Relaxed surfaces of Zr3CBi (Cmcm)

Miller indices refer to the conventional cell with roughly a = 3.5 Å, b = 12.3 Å, c = 9.1 Å. A slab's termination, or an adsorbate's site, needn't be the most stable one. Unless it was free, the lattice is the bulk crystal's, which may come from another functional.

A (010) slab with Bi2 beyond the crystal's formula (Bi6C4Zr12), relaxed in r2SCAN+rVV10:
22
Lattice="3.5798 0 0 0 9.0421 0 0 0 27.0134" pbc="T T F"
Bi 1.79 2.261 7.51
Bi 0 6.782 7.505
Zr 1.79 4.9 9.073
Zr 1.79 8.663 9.073
Zr 0 2.261 10.054
C 0 0.022 10.508
C 0 4.499 10.508
Zr 0 6.782 11.003
Zr 1.79 0.396 11.982
Zr 1.79 4.125 11.982
Bi 1.79 6.782 13.458
Bi 0 2.261 13.556
Zr 0 4.917 15.032
Zr 0 8.647 15.032
Zr 1.79 2.261 16.011
C 1.79 4.543 16.506
C 1.79 9.02 16.506
Zr 1.79 6.782 16.959
Zr 0 0.379 17.941
Zr 0 4.142 17.941
Bi 1.79 2.261 19.509
Bi 0 6.782 19.503

A (010) slab with Bi6Zr6 beyond the crystal's formula (Bi12C6Zr24), relaxed in r2SCAN+rVV10:
42
Lattice="7.1597 0 0 0 9.0421 0 0 0 27.0134" pbc="T T F"
Bi 1.832 2.261 7.544
Bi 0.001 6.768 7.542
Bi 5.31 2.248 7.551
Bi 3.579 6.824 7.637
Zr 1.794 4.871 9.072
Zr 5.365 4.866 9.07
Zr 1.684 8.694 9.066
Zr 5.483 8.682 9.068
Zr 0.005 2.281 10.073
Zr 3.569 2.237 10.161
C 7.153 0.048 10.531
C 0.001 4.516 10.518
C 3.578 4.507 10.518
Zr 0.007 6.796 11.014
Zr 3.57 6.795 11.009
Zr 1.787 4.171 12
Zr 5.367 4.158 11.988
Zr 1.665 0.382 12.054
Zr 5.491 0.372 12.076
Bi 5.369 6.729 13.448
Bi 3.578 2.246 13.483
Bi 1.792 6.796 13.531
Bi 0.001 2.313 13.566
Zr 7.038 8.67 14.937
Zr 0.003 4.884 15.025
Zr 3.583 4.871 15.013
Zr 3.704 8.66 14.96
Zr 1.8 2.247 16.004
Zr 5.363 2.246 15.999
C 1.792 4.535 16.495
C 5.369 4.526 16.495
C 5.376 8.994 16.483
Zr 1.801 6.805 16.852
Zr 5.365 6.761 16.941
Zr 3.686 0.348 17.947
Zr 7.046 0.36 17.945
Zr 0.005 4.177 17.943
Zr 3.576 4.171 17.941
Bi 1.791 2.218 19.376
Bi 5.369 2.274 19.472
Bi 0.06 6.794 19.462
Bi 3.537 6.781 19.47

A (010) slab with Bi2 beyond the crystal's formula (Bi10C8Zr24), relaxed in r2SCAN+rVV10:
42
Lattice="7.1597 0 0 0 9.0421 0 0 0 27.0134" pbc="T T F"
Bi 1.796 2.261 7.499
Bi 5.367 2.261 7.5
Bi 0.001 6.782 7.552
Zr 1.795 4.948 9.087
Zr 5.366 4.949 9.086
Zr 1.795 8.615 9.087
Zr 5.366 8.614 9.086
Zr 0 2.261 10.037
Zr 3.58 2.261 10.043
C 0 0.012 10.488
C 0 4.509 10.488
C 3.581 4.524 10.495
C 3.581 9.039 10.495
Zr 0.002 6.782 11.039
Zr 3.578 6.782 11.064
Zr 1.786 0.397 11.974
Zr 5.374 0.396 11.972
Zr 1.786 4.124 11.974
Zr 5.374 4.126 11.972
Bi 3.583 2.261 13.529
Bi 7.156 2.261 13.539
Bi 1.787 6.782 13.484
Bi 5.373 6.782 13.474
Zr 3.584 4.918 15.04
Zr 7.155 4.917 15.041
Zr 3.584 8.646 15.04
Zr 7.155 8.647 15.041
Zr 1.791 2.261 15.949
Zr 5.368 2.261 15.974
C 1.789 0.003 16.519
C 1.789 4.518 16.519
C 5.37 4.533 16.525
C 5.37 9.03 16.525
Zr 1.789 6.782 16.971
Zr 5.369 6.782 16.977
Zr 0.004 0.428 17.927
Zr 3.575 0.427 17.926
Zr 0.004 4.093 17.927
Zr 3.575 4.094 17.926
Bi 5.369 2.261 19.461
Bi 0.003 6.782 19.514
Bi 3.574 6.782 19.514
